Crystal record: TeAsI (P21/m)

TeAsI was derived from TeAsI (P21/m; itself a constructed crystal) by rearranging the Te and I atoms into a pattern of space group Pm, then relaxing it anew from a structure of space group P21/m.

VASP relaxed the cell in HSE06+D3, with PBE PAW potentials (As, Te_GW, I_GW), a 370 eV cutoff, Gaussian smearing of 0.02 eV, 25% exact exchange screened at 0.2 1/Å, and energies, forces and stresses corrected to twice the k-points along each axis by r2SCAN's change. That geometry also served for RPA@r2SCAN (VASP). A copy was also relaxed with r2SCAN+D3(BJ) (VASP).

Computing times, on virtual CPUs of a shared Intel Xeon server
Method | k-points | One run
HSE06+D3 (VASP) | 2×3×2 | 2.3 min on 1 CPU
r2SCAN+D3(BJ) (VASP) | 3×6×3 | 1.8 min on 1 CPU
SCAN (VASP) | 3×6×3 | 1.7 min on 1 CPU
sX-LDA (VASP) | 3×5×3 | 3.5 min on 16 CPUs
RPA@r2SCAN (VASP) | n/a | 1.7 h on 16 CPUs
One run is the wall time to compute the 6-atom cell from scratch, at fixed geometry with those k-points, plus any analysis of its bands, orbitals and charges, which differs between methods. Semilocal runs correct the energies, forces and stresses of HSE06+D3 (VASP) and sX-LDA (VASP) for a coarse k-mesh, and a single run's time leaves them out. The RPA's time for a cell covers about twenty starts of its program, on the primitive cell and several k-meshes, which count as one run.

Spin-orbit coupling is left out of the properties listed below, though the crystal holds I and Te. The formation energy's elemental references include the I2 molecule. The RPA's numerical error is about 5 meV per atom in a crystal with a clear gap and 15 in one without, or at times three times that, so it doesn't resolve smaller differences. HSE06+D3 (VASP): In tests on layered crystals, this functional mostly had a layer's own lattice within 1%, but put the layers 2 to 3% too far apart. The HSE06+D3 k-mesh is coarse, which can put its gap about 0.1 eV off.

The crystal is monoclinic (P21/m). Its primitive cell in POSCAR format:
TeAsI
1.0
7.0346 0 0.4525
0 4.0301 0
-0.6697 0 6.9531
As Te I
2 2 2
Direct
0.2277 0.75 0
0.7723 0.25 0
0.9134 0.75 0.7722
0.0866 0.25 0.2278
0.6021 0.75 0.2688
0.3979 0.25 0.7312

Property | Method and value
Band gap (eV) | HSE06+D3 gives 1.31, r2SCAN+D3(BJ) gives 1.02
Formation energy (eV/atom) | r2SCAN+D3(BJ) gives −0.241, RPA@r2SCAN gives −0.187
Volume per atom (Å³) | HSE06+D3 gives 33.06, r2SCAN+D3(BJ) gives 32.89
Bulk modulus (GPa) | HSE06+D3 gives 15, r2SCAN+D3(BJ) gives 20

At 0 K, rev-vdW-DF2 in the program Quantum ESPRESSO finds no imaginary vibration at the zone centre. In RPA@r2SCAN (VASP), at the HSE06+D3 geometry, another structure, of space group C2/m, lies 11 meV/atom lower.